Relaxed point defects in Si4InS (R-3m)

Each is one defect in a periodic cell, named by the atoms that it adds and removes. Nearby atoms may have rearranged, and its site needn't be the most stable one. Unless it was free, the lattice is the bulk crystal's, which may come from another functional.

In in place of one Si atom (In15S14Si55, charge -1), relaxed in r2SCAN+rVV10:
84
Lattice="-7.7054 -6.6731 0 1.9263 -10.0096 0 -3.8527 -2.2244 20.7163" pbc="T T T"
Si -3.855 -13.345 1.15
Si -1.938 -10.004 1.135
Si -3.845 -6.664 1.132
Si -0.002 -6.683 1.135
Si -5.788 -10.007 1.166
Si -7.704 -6.676 1.165
Si -1.926 -3.331 1.163
Si -5.769 -14.463 1.936
Si -3.851 -11.125 1.932
Si -0.014 -11.109 1.926
Si -5.746 -7.775 1.928
Si -1.921 -7.788 1.935
Si 0.002 -4.477 1.929
Si -3.846 -4.446 1.933
Si -5.737 -14.492 4.295
Si -3.909 -11.13 4.288
Si -0.105 -11.037 4.258
Si -1.926 -7.778 4.299
Si -5.656 -7.725 4.261
Si -0.018 -4.568 4.263
Si -3.839 -4.389 4.29
Si -5.795 -12.284 5.045
Si -1.958 -12.184 5.044
Si -3.813 -8.915 5.046
Si 0.013 -8.859 5.045
Si -5.711 -5.554 5.049
Si -1.955 -5.571 5.047
In -7.702 -8.889 5.151
In -5.787 -12.197 7.635
In -1.911 -12.224 7.636
In -3.866 -8.906 7.638
In 0.027 -8.88 7.635
In -5.795 -5.56 7.64
In -1.943 -5.521 7.636
In -7.708 -8.882 7.871
S -7.718 -13.314 8.803
S -3.853 -13.33 8.794
S -1.902 -9.991 8.804
S -3.86 -6.677 8.806
S -5.701 -10.045 8.932
S -7.703 -6.567 8.933
S -2.009 -3.364 8.931
S -7.714 -15.579 11.859
S -5.784 -12.25 11.856
S -1.939 -12.236 11.856
S -7.709 -8.905 11.858
S -3.852 -8.905 11.862
S -5.775 -5.571 11.854
S -1.926 -5.575 11.854
In -7.707 -13.357 13.028
In -3.856 -13.359 13.023
In -9.642 -10.02 13.014
In -5.778 -10.024 13.02
In -1.929 -10.018 13.032
In -7.705 -6.676 13.019
In -3.85 -6.681 13.026
Si -7.713 -13.352 15.61
Si -3.86 -13.356 15.605
Si -9.643 -10.013 15.599
Si -5.786 -10.015 15.606
Si -1.935 -10.014 15.613
Si -7.712 -6.679 15.604
Si -3.854 -6.674 15.606
Si -5.778 -14.469 16.384
Si -7.71 -11.129 16.377
Si -3.852 -11.137 16.38
Si -9.631 -7.795 16.383
Si -5.772 -7.791 16.376
Si -1.925 -7.793 16.39
Si -3.851 -4.456 16.387
Si -9.638 -14.458 18.741
Si -5.786 -14.461 18.737
Si -7.719 -11.118 18.727
Si -3.859 -11.133 18.729
Si -9.637 -7.787 18.735
Si -5.775 -7.782 18.726
Si -3.859 -4.449 18.741
Si -7.703 -15.576 19.516
Si -9.631 -12.237 19.527
Si -5.789 -12.235 19.505
Si -1.922 -12.24 19.525
Si -7.69 -8.894 19.503
Si -3.848 -8.917 19.506
Si -5.775 -5.564 19.525

In in place of one S atom (In15S13Si56, charge +1), relaxed in r2SCAN+rVV10:
84
Lattice="-7.7054 -6.6731 0 1.9263 -10.0096 0 -3.8527 -2.2244 20.7163" pbc="T T T"
Si -5.773 -10.022 1.134
Si -3.859 -13.349 1.174
Si -1.927 -10.001 1.186
Si -7.714 -6.683 1.172
Si -3.835 -6.674 1.155
Si 0.005 -6.682 1.173
Si -1.921 -3.334 1.169
Si -3.844 -11.127 1.945
Si -5.756 -7.802 1.881
Si -3.842 -4.455 1.928
Si 0.019 -4.454 1.929
Si -5.774 -14.476 1.956
Si 0.004 -11.127 1.964
Si -1.908 -7.787 1.971
Si -5.752 -7.8 4.216
Si -5.77 -14.475 4.319
Si -7.677 -11.132 4.284
Si -3.846 -11.124 4.303
Si 0.004 -11.137 4.334
Si -1.906 -7.782 4.343
Si -3.838 -4.456 4.284
Si -7.658 -8.902 5.015
Si -5.751 -5.6 5.007
Si -5.755 -12.252 5.078
Si -1.926 -12.259 5.081
Si -3.839 -8.901 5.074
Si 0.029 -8.923 5.118
Si -1.894 -5.54 5.07
In -7.323 -8.704 7.585
In -5.738 -5.994 7.57
In -1.814 -5.393 7.646
In -5.724 -12.335 7.66
In -1.927 -12.34 7.673
In -3.781 -8.908 7.67
In -0.08 -8.898 7.778
S -3.875 -13.672 8.731
S -5.658 -10.116 8.838
S -3.661 -6.644 8.813
S -1.707 -3.101 8.757
S -7.717 -13.284 8.858
S -2.004 -10.136 8.882
In -7.861 -6.546 9.799
S -5.84 -12.197 11.822
S -2.005 -12.243 11.822
S -3.87 -8.876 11.808
S -7.763 -8.748 11.839
S -5.948 -5.616 11.842
S -1.971 -5.523 11.822
S -7.714 -15.581 11.962
In -7.754 -13.276 13.036
In -3.939 -13.333 13
In -9.7 -9.981 13.001
In -5.8 -9.962 12.983
In -2.007 -10.04 13.036
In -3.881 -6.671 12.99
In -7.762 -6.659 13.269
Si -7.739 -13.334 15.619
Si -3.889 -13.349 15.602
Si -9.651 -9.99 15.601
Si -5.816 -9.989 15.592
Si -1.96 -10.006 15.618
Si -3.891 -6.654 15.596
Si -7.736 -6.664 15.783
Si -5.806 -14.426 16.43
Si -7.722 -11.111 16.382
Si -3.884 -11.121 16.37
Si -9.678 -7.794 16.431
Si -5.774 -7.79 16.42
Si -1.955 -7.781 16.372
Si -3.87 -4.436 16.368
Si -9.653 -14.456 18.733
Si -7.718 -11.112 18.74
Si -3.877 -11.121 18.739
Si -3.867 -4.441 18.735
Si -5.799 -14.436 18.781
Si -9.661 -7.786 18.779
Si -5.777 -7.783 18.768
Si -7.72 -15.567 19.531
Si -9.636 -12.236 19.5
Si -5.788 -12.218 19.547
Si -1.948 -12.239 19.533
Si -7.703 -8.896 19.519
Si -3.85 -8.906 19.533
Si -5.782 -5.553 19.524

In in place of one S atom (In15S13Si56, charge +3), relaxed in r2SCAN+rVV10:
84
Lattice="-7.7054 -6.6731 0 1.9263 -10.0096 0 -3.8527 -2.2244 20.7163" pbc="T T T"
Si -3.848 -13.341 1.166
Si -5.779 -10.021 1.153
Si -1.935 -9.997 1.174
Si -7.714 -6.679 1.177
Si -3.848 -6.676 1.163
Si -0.001 -6.674 1.178
Si -1.931 -3.345 1.169
Si -5.768 -14.458 1.916
Si -3.846 -11.124 1.943
Si -0.008 -11.131 1.914
Si -5.766 -7.8 1.9
Si -3.851 -4.462 1.941
Si 0.007 -4.447 1.942
Si -1.915 -7.785 1.956
Si -5.778 -14.425 4.267
Si -7.707 -11.13 4.315
Si -3.853 -11.117 4.3
Si -0.031 -11.139 4.267
Si -5.75 -7.802 4.253
Si -1.938 -7.773 4.327
Si -3.842 -4.446 4.318
Si -7.697 -8.867 4.966
Si 0.032 -8.915 4.969
Si -5.798 -5.583 4.963
Si -5.767 -12.222 5.087
Si -1.936 -12.241 5.09
Si -3.841 -8.908 5.097
Si -1.916 -5.559 5.112
In -7.68 -8.937 7.545
In -0.114 -8.851 7.543
In -5.719 -5.531 7.535
In -5.784 -12.237 7.67
In -1.919 -12.248 7.675
In -3.86 -8.877 7.689
In -1.906 -5.536 7.707
S -3.876 -13.405 8.841
S -7.684 -13.401 8.865
S -5.817 -9.974 8.854
S -1.895 -10.021 8.858
S -3.902 -6.624 8.855
S -1.858 -3.267 8.858
In -7.696 -6.669 10.073
S -1.96 -12.27 11.811
S -5.795 -12.206 11.808
S -3.818 -8.904 11.801
S -1.931 -5.564 11.815
S -7.603 -15.636 11.906
S -7.722 -8.781 11.908
S -5.895 -5.637 11.921
In -7.697 -13.299 13.022
In -3.901 -13.316 13.025
In -1.943 -10.069 13.019
In -9.692 -10.033 13.027
In -5.73 -9.993 13.013
In -3.813 -6.718 13.024
In -7.718 -6.688 13.358
Si -7.715 -13.356 15.617
Si -3.861 -13.355 15.622
Si -9.632 -10.007 15.62
Si -5.791 -10.005 15.611
Si -1.924 -10.006 15.617
Si -3.865 -6.668 15.62
Si -7.715 -6.673 15.849
Si -5.781 -14.425 16.439
Si -7.702 -11.129 16.378
Si -3.85 -11.123 16.372
Si -9.663 -7.809 16.444
Si -5.748 -7.807 16.43
Si -1.93 -7.789 16.385
Si -3.85 -4.45 16.384
Si -9.636 -14.46 18.748
Si -7.714 -11.121 18.743
Si -3.858 -11.118 18.748
Si -5.784 -14.433 18.788
Si -9.654 -7.792 18.792
Si -5.768 -7.794 18.777
Si -3.859 -4.449 18.754
Si -7.7 -15.569 19.526
Si -9.629 -12.241 19.512
Si -5.779 -12.214 19.536
Si -1.938 -12.243 19.538
Si -7.699 -8.904 19.52
Si -3.839 -8.902 19.537
Si -5.778 -5.566 19.52

In in place of one S atom (In15S13Si56, charge -1), loosely relaxed in r2SCAN+rVV10:
84
Lattice="-7.7054 -6.6731 0 1.9263 -10.0096 0 -3.8527 -2.2244 20.7163" pbc="T T T"
Si -3.859 -13.345 1.177
Si -5.777 -9.999 1.175
Si -1.921 -10.007 1.175
Si -7.707 -6.672 1.177
Si -3.865 -6.671 1.181
Si 0.003 -6.68 1.181
Si -1.921 -3.328 1.182
Si -1.927 -7.787 1.948
Si 0.016 -4.453 1.946
Si -5.769 -14.471 1.978
Si -3.843 -11.12 1.952
Si 0.017 -11.116 1.978
Si -5.783 -7.782 1.985
Si -3.845 -4.442 1.952
Si -5.775 -14.471 4.338
Si -7.692 -11.105 4.302
Si -3.85 -11.107 4.308
Si 0.02 -11.092 4.34
Si -5.801 -7.763 4.349
Si -1.93 -7.784 4.299
Si -3.86 -4.425 4.307
Si -1.917 -5.552 5.031
Si -5.762 -12.243 5.072
Si -1.905 -12.207 5.08
Si -7.705 -8.909 5.149
Si -3.861 -8.885 5.081
Si -0.011 -8.871 5.136
Si -5.751 -5.543 5.144
In -1.931 -5.547 7.589
In -5.728 -12.302 7.654
In -1.872 -12.108 7.666
In -3.947 -8.876 7.665
In -7.752 -8.989 7.804
In -0.069 -8.801 7.786
In -5.682 -5.496 7.793
S -7.733 -13.161 8.847
S -3.742 -13.211 8.846
S -5.746 -10.135 8.839
S -3.71 -6.702 8.85
S -2.057 -9.935 8.863
S -2.059 -3.434 8.857
In -7.699 -6.655 9.172
S -7.661 -15.624 11.84
S -5.836 -5.614 11.844
S -5.788 -12.25 11.855
S -1.938 -12.262 11.857
S -7.714 -8.881 11.854
S -3.855 -8.915 11.851
S -1.937 -5.587 11.859
In -7.709 -13.373 13.013
In -3.868 -13.374 13.011
In -9.64 -10.034 13.019
In -5.778 -10.025 13.016
In -1.926 -10.035 13.008
In -3.864 -6.698 13.019
In -7.709 -6.706 13.122
Si -7.716 -13.363 15.609
Si -3.86 -13.365 15.605
Si -9.636 -10.019 15.61
Si -5.789 -10.018 15.609
Si -1.93 -10.013 15.604
Si -3.866 -6.68 15.614
Si -7.714 -6.685 15.679
Si -5.781 -14.462 16.408
Si -7.703 -11.138 16.389
Si -3.849 -11.137 16.375
Si -9.644 -7.805 16.406
Si -5.77 -7.806 16.414
Si -1.93 -7.797 16.395
Si -3.85 -4.461 16.391
Si -7.709 -11.124 18.748
Si -3.855 -11.126 18.74
Si -9.642 -14.457 18.754
Si -5.786 -14.457 18.762
Si -9.645 -7.789 18.758
Si -5.783 -7.79 18.769
Si -3.859 -4.451 18.751
Si -7.708 -15.575 19.538
Si -9.627 -12.235 19.537
Si -5.772 -12.236 19.536
Si -1.927 -12.242 19.539
Si -7.71 -8.904 19.538
Si -3.846 -8.911 19.542
Si -5.775 -5.563 19.541

In in place of one S atom (In15S13Si56, charge +2, atomic moments summing to 0.5 μB), relaxed in r2SCAN+rVV10:
84
Lattice="-7.7054 -6.6731 0 1.9263 -10.0096 0 -3.8527 -2.2244 20.7163" pbc="T T T"
Si -5.771 -10.026 1.137
Si -3.852 -13.348 1.169
Si -1.928 -10.002 1.178
Si -7.711 -6.683 1.171
Si -3.835 -6.676 1.156
Si 0.007 -6.681 1.173
Si -1.922 -3.341 1.167
Si -5.767 -14.471 1.936
Si -3.84 -11.128 1.942
Si 0.003 -11.132 1.938
Si -5.754 -7.805 1.876
Si -3.842 -4.461 1.931
Si 0.019 -4.453 1.93
Si -1.905 -7.79 1.961
Si -5.736 -7.81 4.219
Si -5.76 -14.461 4.294
Si -7.678 -11.139 4.295
Si -3.838 -11.128 4.298
Si 0.001 -11.145 4.3
Si -1.908 -7.786 4.332
Si -3.826 -4.458 4.298
Si -7.66 -8.893 4.977
Si -5.757 -5.604 4.971
Si -1.918 -12.257 5.08
Si -5.747 -12.247 5.078
Si -3.825 -8.912 5.081
Si 0.044 -8.928 5.053
Si -1.889 -5.557 5.084
In -5.754 -5.873 7.549
In -7.422 -8.75 7.563
In -5.728 -12.305 7.659
In -1.902 -12.327 7.669
In -3.784 -8.913 7.678
In -0.086 -8.889 7.669
In -1.832 -5.457 7.668
S -3.858 -13.599 8.747
S -5.698 -10.065 8.839
S -3.741 -6.652 8.822
S -1.726 -3.168 8.774
S -7.685 -13.349 8.861
S -1.932 -10.11 8.875
In -7.877 -6.536 9.948
S -5.838 -12.192 11.815
S -2.006 -12.247 11.812
S -3.865 -8.879 11.803
S -1.97 -5.529 11.816
S -7.769 -8.747 11.858
S -5.951 -5.615 11.867
S -7.689 -15.592 11.962
In -7.748 -13.266 13.036
In -3.941 -13.321 13.008
In -2.007 -10.051 13.033
In -9.715 -9.991 13.009
In -5.793 -9.962 12.989
In -3.871 -6.68 12.999
In -7.753 -6.67 13.314
Si -7.739 -13.335 15.622
Si -3.888 -13.344 15.608
Si -9.654 -9.991 15.608
Si -5.817 -9.99 15.596
Si -1.956 -10.001 15.621
Si -3.891 -6.654 15.603
Si -7.736 -6.662 15.816
Si -5.805 -14.419 16.433
Si -7.724 -11.111 16.38
Si -3.881 -11.115 16.37
Si -9.681 -7.795 16.437
Si -5.772 -7.793 16.424
Si -1.955 -7.778 16.375
Si -3.872 -4.436 16.372
Si -9.65 -14.455 18.737
Si -7.72 -11.112 18.741
Si -3.874 -11.116 18.742
Si -3.868 -4.442 18.741
Si -5.797 -14.432 18.783
Si -9.662 -7.786 18.785
Si -5.776 -7.785 18.772
Si -7.715 -15.565 19.527
Si -9.636 -12.236 19.5
Si -5.788 -12.214 19.541
Si -1.948 -12.239 19.531
Si -7.705 -8.896 19.517
Si -3.848 -8.902 19.533
Si -5.784 -5.557 19.519

Si in place of one S atom (In14S13Si57, charge +2), loosely relaxed in r2SCAN+rVV10:
84
Lattice="-7.7054 -6.6731 0 1.9263 -10.0096 0 -3.8527 -2.2244 20.7163" pbc="T T T"
Si -3.857 -13.352 1.191
Si -5.768 -10.023 1.155
Si -1.914 -10.006 1.2
Si -7.706 -6.683 1.188
Si -3.824 -6.685 1.188
Si 0.007 -6.681 1.189
Si -1.919 -3.333 1.206
Si -5.752 -7.803 1.904
Si -3.843 -4.462 1.947
Si -5.771 -14.475 1.963
Si -3.832 -11.127 1.953
Si 0.017 -11.121 1.989
Si -1.888 -7.796 1.995
Si 0.026 -4.448 1.951
Si -5.76 -14.477 4.341
Si -7.65 -11.128 4.325
Si -3.811 -11.123 4.316
Si -5.714 -7.81 4.258
Si -3.803 -4.454 4.327
Si 0.044 -11.108 4.383
Si -1.852 -7.8 4.376
Si -5.737 -5.601 5
Si -5.718 -12.249 5.086
Si -1.887 -12.249 5.091
Si -7.625 -8.89 5.058
Si -3.79 -8.904 5.09
Si -1.863 -5.557 5.085
Si 0.072 -8.913 5.229
In -5.711 -5.846 7.589
In -5.689 -12.303 7.668
In -1.843 -12.282 7.689
In -3.672 -8.905 7.678
In -7.335 -8.788 7.667
In -1.773 -5.459 7.66
In -7.462 -15.626 7.974
S -3.805 -13.582 8.745
S -3.675 -6.644 8.808
S -1.689 -3.17 8.791
S -7.645 -13.27 8.888
S -5.565 -10.09 8.85
S -1.86 -10.093 8.888
Si -7.527 -6.718 9.693
S -6.047 -5.638 11.722
S -2.05 -12.252 11.843
S -5.897 -12.201 11.839
S -3.937 -8.889 11.822
S -7.817 -8.769 11.805
S -2.039 -5.53 11.834
S -7.803 -15.574 11.908
In -3.993 -13.356 12.977
In -7.819 -13.311 13.026
In -9.734 -9.99 13.003
In -5.873 -9.968 12.99
In -2.048 -10.029 13.029
In -3.975 -6.668 12.962
In -7.863 -6.654 13.18
Si -3.93 -13.363 15.603
Si -7.778 -13.341 15.618
Si -9.684 -9.996 15.616
Si -5.858 -9.992 15.604
Si -1.993 -10.009 15.618
Si -3.94 -6.657 15.591
Si -7.776 -6.668 15.724
Si -5.847 -14.443 16.418
Si -7.758 -11.12 16.385
Si -3.918 -11.125 16.357
Si -9.706 -7.793 16.421
Si -5.824 -7.786 16.41
Si -1.996 -7.782 16.367
Si -3.908 -4.443 16.367
Si -9.676 -14.457 18.739
Si -3.894 -11.126 18.742
Si -5.82 -14.446 18.784
Si -7.734 -11.119 18.755
Si -9.673 -7.79 18.784
Si -5.805 -7.783 18.775
Si -3.889 -4.447 18.752
Si -7.741 -15.571 19.534
Si -9.653 -12.237 19.51
Si -5.799 -12.227 19.548
Si -1.962 -12.24 19.533
Si -7.72 -8.902 19.536
Si -3.872 -8.904 19.534
Si -5.805 -5.557 19.54

Si in place of one S atom (In14S13Si57, charge +4), loosely relaxed in r2SCAN+rVV10:
84
Lattice="-7.7054 -6.6731 0 1.9263 -10.0096 0 -3.8527 -2.2244 20.7163" pbc="T T T"
Si -3.845 -13.347 1.173
Si -5.773 -10.029 1.151
Si -1.929 -9.999 1.179
Si -7.71 -6.688 1.188
Si -3.838 -6.688 1.174
Si 0.007 -6.683 1.189
Si -1.923 -3.353 1.182
Si -5.762 -14.466 1.916
Si -3.839 -11.127 1.938
Si -0.003 -11.136 1.912
Si -5.759 -7.809 1.896
Si -3.848 -4.471 1.936
Si 0.016 -4.451 1.941
Si -1.903 -7.793 1.964
Si -5.763 -14.443 4.277
Si -0.016 -11.153 4.279
Si -7.693 -11.148 4.323
Si -3.841 -11.129 4.297
Si -5.735 -7.818 4.258
Si -1.92 -7.791 4.342
Si -3.827 -4.462 4.323
Si -7.681 -8.886 4.952
Si 0.047 -8.931 4.974
Si -5.779 -5.598 4.951
Si -1.927 -12.256 5.08
Si -5.75 -12.235 5.081
Si -3.823 -8.925 5.093
Si -1.902 -5.575 5.106
In -5.804 -5.613 7.55
In 0.085 -8.975 7.595
In -7.653 -8.809 7.559
In -1.909 -12.289 7.669
In -5.782 -12.226 7.668
In -3.804 -8.892 7.686
In -1.88 -5.565 7.703
S -7.653 -13.446 8.837
S -3.88 -13.442 8.804
S -1.838 -10.053 8.827
S -5.8 -9.951 8.823
S -3.9 -6.636 8.827
S -1.815 -3.27 8.811
Si -7.757 -6.661 10.56
S -2.011 -12.292 11.768
S -5.83 -12.163 11.76
S -3.797 -8.898 11.756
S -1.95 -5.547 11.779
S -7.544 -15.673 11.884
S -7.75 -8.664 11.862
S -6.006 -5.682 11.872
In -7.708 -13.25 13.002
In -3.966 -13.293 12.997
In -1.965 -10.106 12.997
In -5.713 -9.961 12.979
In -3.806 -6.734 13.001
In -2.045 -3.353 13.005
In -7.73 -6.677 13.503
Si -7.727 -13.361 15.607
Si -3.879 -13.357 15.606
Si -9.634 -9.997 15.609
Si -5.808 -9.99 15.594
Si -1.926 -10.004 15.604
Si -3.886 -6.657 15.609
Si -7.725 -6.671 15.968
Si -3.863 -11.117 16.345
Si -7.71 -11.129 16.36
Si -1.946 -7.785 16.366
Si -3.861 -4.439 16.367
Si -5.795 -14.406 16.461
Si -9.688 -7.815 16.468
Si -5.744 -7.81 16.456
Si -9.641 -14.457 18.741
Si -7.717 -11.121 18.736
Si -3.862 -11.116 18.739
Si -3.863 -4.446 18.749
Si -5.789 -14.426 18.812
Si -9.663 -7.797 18.816
Si -5.765 -7.799 18.804
Si -7.71 -15.567 19.527
Si -9.632 -12.238 19.503
Si -5.781 -12.205 19.537
Si -1.949 -12.246 19.541
Si -7.702 -8.908 19.525
Si -3.833 -8.904 19.542
Si -5.78 -5.563 19.523

Si in place of one S atom (In14S13Si57, charge -2), relaxed in r2SCAN+rVV10:
84
Lattice="-7.7054 -6.6731 0 1.9263 -10.0096 0 -3.8527 -2.2244 20.7163" pbc="T T T"
Si -3.859 -13.353 1.177
Si -5.78 -10.008 1.178
Si -1.924 -10.019 1.174
Si -7.705 -6.678 1.171
Si -3.861 -6.676 1.181
Si -0.001 -6.678 1.181
Si -1.925 -3.339 1.178
Si -5.772 -14.475 1.971
Si -3.845 -11.132 1.956
Si 0.014 -11.129 1.97
Si -5.778 -7.791 1.974
Si -1.923 -7.798 1.952
Si -3.846 -4.453 1.957
Si 0.011 -4.456 1.96
Si -5.781 -14.488 4.327
Si -7.7 -11.114 4.309
Si -3.855 -11.126 4.31
Si 0.018 -11.114 4.326
Si -5.803 -7.778 4.331
Si -1.925 -7.802 4.302
Si -3.865 -4.453 4.309
Si -1.919 -5.572 5.045
Si -5.772 -12.257 5.072
Si -1.91 -12.234 5.073
Si -7.701 -8.919 5.149
Si -3.859 -8.9 5.073
Si -0.009 -8.899 5.14
Si -5.759 -5.563 5.145
In -1.929 -5.562 7.618
In -5.767 -12.265 7.66
In -1.913 -12.205 7.664
In -3.876 -8.902 7.663
In -7.54 -15.657 7.77
In -7.726 -8.703 7.787
In -5.941 -5.66 7.781
S -7.726 -13.291 8.797
S -3.81 -13.311 8.801
S -5.773 -10.064 8.788
S -1.962 -9.987 8.807
S -3.798 -6.687 8.792
S -1.967 -3.383 8.798
Si -7.712 -6.662 9.299
S -7.737 -15.565 11.878
S -5.778 -12.258 11.884
S -1.921 -12.23 11.884
S -7.707 -8.937 11.879
S -3.876 -8.908 11.883
S -5.75 -5.551 11.879
S -1.928 -5.57 11.872
In -9.634 -10.027 13.046
In -7.703 -6.68 12.972
In -3.842 -6.681 13.047
In -7.718 -13.353 13.051
In -3.837 -13.345 13.05
In -5.787 -10.041 13.052
In -1.946 -10.004 13.051
Si -7.709 -13.346 15.635
Si -3.857 -13.345 15.632
Si -9.637 -10.012 15.63
Si -5.78 -10.015 15.635
Si -1.934 -10.015 15.635
Si -7.71 -6.678 15.582
Si -3.853 -6.68 15.63
Si -5.774 -14.475 16.396
Si -7.701 -11.126 16.413
Si -3.849 -11.129 16.42
Si -9.621 -7.789 16.397
Si -5.782 -7.789 16.399
Si -1.921 -7.794 16.414
Si -3.849 -4.458 16.407
Si -5.783 -14.466 18.75
Si -9.636 -14.459 18.764
Si -7.708 -11.12 18.761
Si -3.856 -11.122 18.766
Si -9.632 -7.784 18.75
Si -5.786 -7.784 18.756
Si -3.857 -4.45 18.757
Si -7.702 -15.576 19.543
Si -9.626 -12.236 19.544
Si -5.774 -12.246 19.54
Si -1.918 -12.239 19.538
Si -7.703 -8.9 19.547
Si -3.85 -8.901 19.546
Si -5.774 -5.565 19.545

Si in place of one S atom (In14S13Si57, charge +1, atomic moments summing to 0.5 μB), loosely relaxed in r2SCAN+rVV10:
84
Lattice="-7.7054 -6.6731 0 1.9263 -10.0096 0 -3.8527 -2.2244 20.7163" pbc="T T T"
Si -3.858 -13.348 1.189
Si -5.775 -10.014 1.173
Si -1.923 -10.008 1.189
Si -7.707 -6.678 1.188
Si -3.848 -6.678 1.186
Si 0 -6.675 1.192
Si -1.928 -3.335 1.204
Si -5.768 -7.794 1.94
Si -5.773 -14.469 1.963
Si -3.84 -11.125 1.957
Si 0.012 -11.12 1.975
Si -1.911 -7.791 1.967
Si -3.853 -4.458 1.959
Si 0.017 -4.445 1.96
Si -5.778 -14.461 4.335
Si -7.679 -11.117 4.329
Si -3.834 -11.113 4.314
Si -5.753 -7.789 4.302
Si -1.903 -7.784 4.33
Si -3.833 -4.437 4.33
Si 0.021 -11.102 4.354
Si -5.742 -12.236 5.088
Si -1.903 -12.226 5.091
Si -7.667 -8.885 5.085
Si -3.823 -8.894 5.09
Si 0.02 -8.889 5.147
Si -5.761 -5.571 5.052
Si -1.896 -5.555 5.075
In -1.85 -5.502 7.644
In -5.711 -12.279 7.671
In -1.866 -12.215 7.679
In -7.529 -8.853 7.717
In -3.79 -8.886 7.674
In -5.708 -5.661 7.667
In 0.085 -8.889 7.816
S -3.782 -13.406 8.803
S -5.661 -10.075 8.845
S -3.725 -6.655 8.827
S -1.84 -3.285 8.813
S -7.68 -13.259 8.854
S -1.932 -10.02 8.861
Si -7.657 -6.652 9.178
S -5.89 -5.611 11.838
S -7.726 -15.607 11.873
S -1.979 -12.261 11.869
S -5.829 -12.242 11.867
S -7.758 -8.865 11.859
S -3.897 -8.91 11.854
S -1.977 -5.572 11.862
In -7.754 -13.361 13.027
In -3.91 -13.375 13.02
In -9.675 -10.027 13.03
In -5.824 -10.012 13.021
In -1.976 -10.029 13.026
In -3.908 -6.688 13.014
In -7.766 -6.693 13.116
Si -7.744 -13.36 15.624
Si -3.893 -13.365 15.627
Si -9.663 -10.019 15.629
Si -5.82 -10.015 15.623
Si -1.961 -10.017 15.623
Si -3.897 -6.678 15.621
Si -7.743 -6.686 15.684
Si -5.812 -14.466 16.413
Si -7.73 -11.137 16.397
Si -3.881 -11.134 16.384
Si -9.671 -7.804 16.413
Si -5.799 -7.801 16.413
Si -1.959 -7.796 16.393
Si -3.881 -4.46 16.396
Si -9.657 -14.462 18.757
Si -5.805 -14.458 18.777
Si -7.725 -11.127 18.76
Si -3.875 -11.127 18.758
Si -9.658 -7.792 18.773
Si -5.798 -7.791 18.776
Si -3.876 -4.454 18.767
Si -7.724 -15.579 19.541
Si -9.642 -12.241 19.531
Si -5.788 -12.237 19.544
Si -1.944 -12.243 19.539
Si -7.717 -8.907 19.539
Si -3.861 -8.904 19.543
Si -5.795 -5.566 19.546

Si in place of one S atom (In14S13Si57, charge +3, atomic moments summing to 0.5 μB), relaxed in r2SCAN+rVV10:
84
Lattice="-7.7054 -6.6731 0 1.9263 -10.0096 0 -3.8527 -2.2244 20.7163" pbc="T T T"
Si -5.774 -10.026 1.148
Si -3.846 -13.346 1.169
Si -1.929 -10 1.181
Si -7.713 -6.687 1.186
Si -3.842 -6.684 1.168
Si 0.008 -6.683 1.181
Si -1.92 -3.35 1.168
Si -5.762 -14.465 1.923
Si -3.841 -11.128 1.941
Si -0.004 -11.14 1.923
Si -5.76 -7.808 1.903
Si -3.842 -4.466 1.934
Si 0.016 -4.456 1.937
Si -1.908 -7.79 1.962
Si -5.763 -14.448 4.275
Si -0.012 -11.151 4.278
Si -7.693 -11.141 4.308
Si -3.843 -11.128 4.3
Si -5.749 -7.813 4.256
Si -1.923 -7.786 4.332
Si -3.83 -4.46 4.309
Si -7.684 -8.894 4.984
Si 0.038 -8.925 4.987
Si -5.771 -5.592 4.971
Si -1.924 -12.257 5.079
Si -5.757 -12.236 5.077
Si -3.83 -8.917 5.087
Si -1.901 -5.569 5.097
In 0.133 -9.003 7.586
In -7.658 -8.704 7.579
In -5.89 -5.659 7.558
In -1.925 -12.305 7.67
In -5.794 -12.211 7.665
In -3.799 -8.887 7.681
In -1.885 -5.551 7.694
S -7.661 -13.453 8.823
S -3.904 -13.456 8.8
S -1.829 -10.056 8.814
S -5.81 -9.933 8.813
S -3.914 -6.624 8.812
S -1.81 -3.254 8.81
Si -7.746 -6.664 10.561
S -2.002 -12.29 11.765
S -5.823 -12.17 11.759
S -3.796 -8.903 11.764
S -1.945 -5.548 11.782
S -7.565 -15.663 11.903
S -7.74 -8.689 11.88
S -5.976 -5.676 11.89
In -7.705 -13.254 13.006
In -3.952 -13.291 12.999
In -1.964 -10.107 13.006
In -9.745 -10.026 13.007
In -5.712 -9.972 12.986
In -3.802 -6.734 13.005
In -7.729 -6.676 13.492
Si -7.723 -13.36 15.606
Si -3.877 -13.357 15.603
Si -9.632 -10.001 15.608
Si -5.802 -9.998 15.595
Si -1.927 -10.01 15.608
Si -3.879 -6.662 15.606
Si -7.722 -6.673 15.956
Si -7.707 -11.131 16.366
Si -3.861 -11.124 16.357
Si -1.942 -7.789 16.369
Si -3.858 -4.443 16.367
Si -5.79 -14.409 16.461
Si -9.683 -7.819 16.469
Si -5.741 -7.814 16.451
Si -9.64 -14.46 18.739
Si -7.714 -11.121 18.737
Si -3.862 -11.12 18.74
Si -3.861 -4.447 18.742
Si -5.786 -14.428 18.805
Si -9.662 -7.798 18.812
Si -5.763 -7.799 18.795
Si -7.707 -15.568 19.527
Si -9.631 -12.24 19.503
Si -5.781 -12.209 19.543
Si -1.948 -12.249 19.546
Si -7.699 -8.908 19.527
Si -3.834 -8.908 19.541
Si -5.775 -5.565 19.522
